Relaxed surfaces of PbSnO3 (R-3)

Miller indices refer to the conventional cell with roughly a = 5.5 Å, c = 19.0 Å. A slab's termination, or an adsorbate's site, needn't be the most stable one. Unless it was free, the lattice is the bulk crystal's, which may come from another functional.

A (0001) slab (12 O, 4 Pb and 4 Sn atoms), relaxed in r2SCAN+rVV10:
20
Lattice="5.435 0 0 -2.7175 4.7068 0 0 0 25.2979" pbc="T T F"
Pb 0 0 7.211
O 1.955 0.003 8.324
O 4.455 1.691 8.324
O 1.743 3.013 8.324
Sn 2.717 1.569 9.448
Sn 0 3.138 9.43
O 0.987 1.718 10.564
O -1.723 2.993 10.564
O 0.736 4.703 10.564
Pb 0 0 11.67
Pb 0 3.138 13.628
O 1.723 0.145 14.734
O 4.448 1.42 14.734
O 1.981 3.142 14.734
Sn 0 0 15.868
Sn 2.717 1.569 15.85
O 3.692 0.125 16.974
O 0.98 1.447 16.974
O 3.48 3.135 16.974
Pb 0 3.138 18.087

A (0001) slab (18 O, 6 Pb and 6 Sn atoms), relaxed in r2SCAN+rVV10 with the first 12 atoms held:
30
Lattice="5.435 0 0 -2.7175 4.7068 0 0 0 31.7044" pbc="T T F"
Pb 0 0 11.681
Pb 0 3.138 13.617
O 1.723 0.14 14.728
O 4.453 1.422 14.728
O 1.977 3.145 14.728
Sn 2.717 1.569 15.836
Sn 0 0 15.869
O 3.7 0.147 16.977
O 0.995 1.429 16.977
O 3.458 3.131 16.977
Pb 0 3.138 18.088
Pb 2.717 1.569 20.023
Pb 0 0 7.221
O 1.953 0.003 8.336
O 4.456 1.689 8.336
O 1.744 3.014 8.336
Sn 0 3.138 9.441
Sn 2.717 1.569 9.459
O 0.988 1.72 10.576
O -1.722 2.992 10.576
O 0.734 4.703 10.576
O -0.734 1.573 21.128
O 1.722 3.284 21.128
O -0.988 4.556 21.128
Sn 0 0 22.246
Sn 0 3.138 22.263
O 0.765 1.566 23.368
O -1.744 3.261 23.368
O 0.979 4.586 23.368
Pb 2.717 1.569 24.484
